Relaxed structures from a DFT study of TiN (Fm-3m); under a constant hydrostatic pressure of 4 GPa, in tension along [100]

They can include metastable forms, forms that only their symmetry keeps from distorting, and reference structures, such as a clean host or a free molecule. Many lattices were held, and may come from another functional.

The crystal (TiN), relaxed in r2SCAN with its tensile strain held at 1% and its other strains free, under a hydrostatic pressure of 4 GPa:
{"group": "I4/mmm", "cell": {"a": 2.974, "c": 4.255}, "sites": [["N", "2b", 0, 0, 0.5], ["Ti", "2a", 0, 0, 0]]}

The crystal (TiN), relaxed in r2SCAN with its tensile strain held at 2.5% and its other strains free, under a hydrostatic pressure of 4 GPa:
{"group": "I4/mmm", "cell": {"a": 2.967, "c": 4.318}, "sites": [["N", "2b", 0, 0, 0.5], ["Ti", "2a", 0, 0, 0]]}

The crystal (TiN), relaxed in r2SCAN with its tensile strain held at 5% and its other strains free, under a hydrostatic pressure of 4 GPa:
{"group": "I4/mmm", "cell": {"a": 2.955, "c": 4.424}, "sites": [["N", "2b", 0, 0, 0.5], ["Ti", "2a", 0, 0, 0]]}

The crystal (TiN), relaxed in r2SCAN with its tensile strain held at 7.5% and its other strains free, under a hydrostatic pressure of 4 GPa:
{"group": "I4/mmm", "cell": {"a": 2.945, "c": 4.529}, "sites": [["N", "2b", 0, 0, 0.5], ["Ti", "2a", 0, 0, 0]]}

The crystal (TiN), relaxed in r2SCAN with its tensile strain held at 10% and its other strains free, under a hydrostatic pressure of 4 GPa:
{"group": "I4/mmm", "cell": {"a": 2.936, "c": 4.634}, "sites": [["N", "2b", 0, 0, 0.5], ["Ti", "2a", 0, 0, 0]]}

The crystal (TiN), relaxed in r2SCAN with its tensile strain held at 12.5% and its other strains free, under a hydrostatic pressure of 4 GPa:
{"group": "I4/mmm", "cell": {"a": 2.926, "c": 4.739}, "sites": [["N", "2b", 0, 0, 0.5], ["Ti", "2a", 0, 0, 0]]}

The crystal (TiN), relaxed in r2SCAN with its tensile strain held at 17.5% and its other strains free, under a hydrostatic pressure of 4 GPa:
{"group": "I4/mmm", "cell": {"a": 2.907, "c": 4.95}, "sites": [["N", "2b", 0, 0, 0.5], ["Ti", "2a", 0, 0, 0]]}

The crystal (TiN), relaxed in r2SCAN with its tensile strain held at 20% and its other strains free, under a hydrostatic pressure of 4 GPa:
{"group": "I4/mmm", "cell": {"a": 2.899, "c": 5.055}, "sites": [["N", "2b", 0, 0, 0.5], ["Ti", "2a", 0, 0, 0]]}

The crystal (TiN), relaxed in r2SCAN with its tensile strain held at 15% and its other strains free, under a hydrostatic pressure of 4 GPa:
{"group": "I4/mmm", "cell": {"a": 2.917, "c": 4.845}, "sites": [["N", "2b", 0, 0, 0.5], ["Ti", "2a", 0, 0, 0]]}

The crystal (TiN), relaxed in PBEsol with its tensile strain held at 1% and its other strains free, under a hydrostatic pressure of 4 GPa:
{"group": "I4/mmm", "cell": {"a": 2.955, "c": 4.228}, "sites": [["N", "2b", 0, 0, 0.5], ["Ti", "2a", 0, 0, 0]]}

The crystal (TiN), relaxed in PBEsol with its tensile strain held at 2.5% and its other strains free, under a hydrostatic pressure of 4 GPa:
{"group": "I4/mmm", "cell": {"a": 2.948, "c": 4.29}, "sites": [["N", "2b", 0, 0, 0.5], ["Ti", "2a", 0, 0, 0]]}

The crystal (TiN), relaxed in PBEsol with its tensile strain held at 5% and its other strains free, under a hydrostatic pressure of 4 GPa:
{"group": "I4/mmm", "cell": {"a": 2.938, "c": 4.395}, "sites": [["N", "2b", 0, 0, 0.5], ["Ti", "2a", 0, 0, 0]]}

The crystal (TiN), relaxed in PBEsol with its tensile strain held at 7.5% and its other strains free, under a hydrostatic pressure of 4 GPa:
{"group": "I4/mmm", "cell": {"a": 2.928, "c": 4.5}, "sites": [["N", "2b", 0, 0, 0.5], ["Ti", "2a", 0, 0, 0]]}

The crystal (TiN), relaxed in PBEsol with its tensile strain held at 10% and its other strains free, under a hydrostatic pressure of 4 GPa:
{"group": "I4/mmm", "cell": {"a": 2.919, "c": 4.604}, "sites": [["N", "2b", 0, 0, 0.5], ["Ti", "2a", 0, 0, 0]]}

The crystal (TiN), relaxed in PBEsol with its tensile strain held at 12.5% and its other strains free, under a hydrostatic pressure of 4 GPa:
{"group": "I4/mmm", "cell": {"a": 2.91, "c": 4.709}, "sites": [["N", "2b", 0, 0, 0.5], ["Ti", "2a", 0, 0, 0]]}

The crystal (TiN), relaxed in PBEsol with its tensile strain held at 17.5% and its other strains free, under a hydrostatic pressure of 4 GPa:
{"group": "I4/mmm", "cell": {"a": 2.891, "c": 4.918}, "sites": [["N", "2b", 0, 0, 0.5], ["Ti", "2a", 0, 0, 0]]}

The crystal (TiN), relaxed in PBEsol with its tensile strain held at 20% and its other strains free, under a hydrostatic pressure of 4 GPa:
{"group": "I4/mmm", "cell": {"a": 2.883, "c": 5.023}, "sites": [["N", "2b", 0, 0, 0.5], ["Ti", "2a", 0, 0, 0]]}

The crystal (TiN), relaxed in PBEsol with its tensile strain held at 15% and its other strains free, under a hydrostatic pressure of 4 GPa:
{"group": "I4/mmm", "cell": {"a": 2.9, "c": 4.814}, "sites": [["N", "2b", 0, 0, 0.5], ["Ti", "2a", 0, 0, 0]]}

The crystal (TiN), relaxed in RPBE with its tensile strain held at 1% and its other strains free, under a hydrostatic pressure of 4 GPa:
{"group": "I4/mmm", "cell": {"a": 3.001, "c": 4.294}, "sites": [["N", "2b", 0, 0, 0.5], ["Ti", "2a", 0, 0, 0]]}

The crystal (TiN), relaxed in RPBE with its tensile strain held at 2.5% and its other strains free, under a hydrostatic pressure of 4 GPa:
{"group": "I4/mmm", "cell": {"a": 2.993, "c": 4.358}, "sites": [["N", "2b", 0, 0, 0.5], ["Ti", "2a", 0, 0, 0]]}

The crystal (TiN), relaxed in RPBE with its tensile strain held at 5% and its other strains free, under a hydrostatic pressure of 4 GPa:
{"group": "I4/mmm", "cell": {"a": 2.982, "c": 4.464}, "sites": [["N", "2b", 0, 0, 0.5], ["Ti", "2a", 0, 0, 0]]}

The crystal (TiN), relaxed in RPBE with its tensile strain held at 7.5% and its other strains free, under a hydrostatic pressure of 4 GPa:
{"group": "I4/mmm", "cell": {"a": 2.972, "c": 4.57}, "sites": [["N", "2b", 0, 0, 0.5], ["Ti", "2a", 0, 0, 0]]}

The crystal (TiN), relaxed in RPBE with its tensile strain held at 10% and its other strains free, under a hydrostatic pressure of 4 GPa:
{"group": "I4/mmm", "cell": {"a": 2.961, "c": 4.677}, "sites": [["N", "2b", 0, 0, 0.5], ["Ti", "2a", 0, 0, 0]]}

The crystal (TiN), relaxed in RPBE with its tensile strain held at 12.5% and its other strains free, under a hydrostatic pressure of 4 GPa:
{"group": "I4/mmm", "cell": {"a": 2.951, "c": 4.783}, "sites": [["N", "2b", 0, 0, 0.5], ["Ti", "2a", 0, 0, 0]]}

The crystal (TiN), relaxed in RPBE with its tensile strain held at 17.5% and its other strains free, under a hydrostatic pressure of 4 GPa:
{"group": "I4/mmm", "cell": {"a": 2.931, "c": 4.995}, "sites": [["N", "2b", 0, 0, 0.5], ["Ti", "2a", 0, 0, 0]]}

The crystal (TiN), relaxed in RPBE with its tensile strain held at 15% and its other strains free, under a hydrostatic pressure of 4 GPa:
{"group": "I4/mmm", "cell": {"a": 2.941, "c": 4.889}, "sites": [["N", "2b", 0, 0, 0.5], ["Ti", "2a", 0, 0, 0]]}
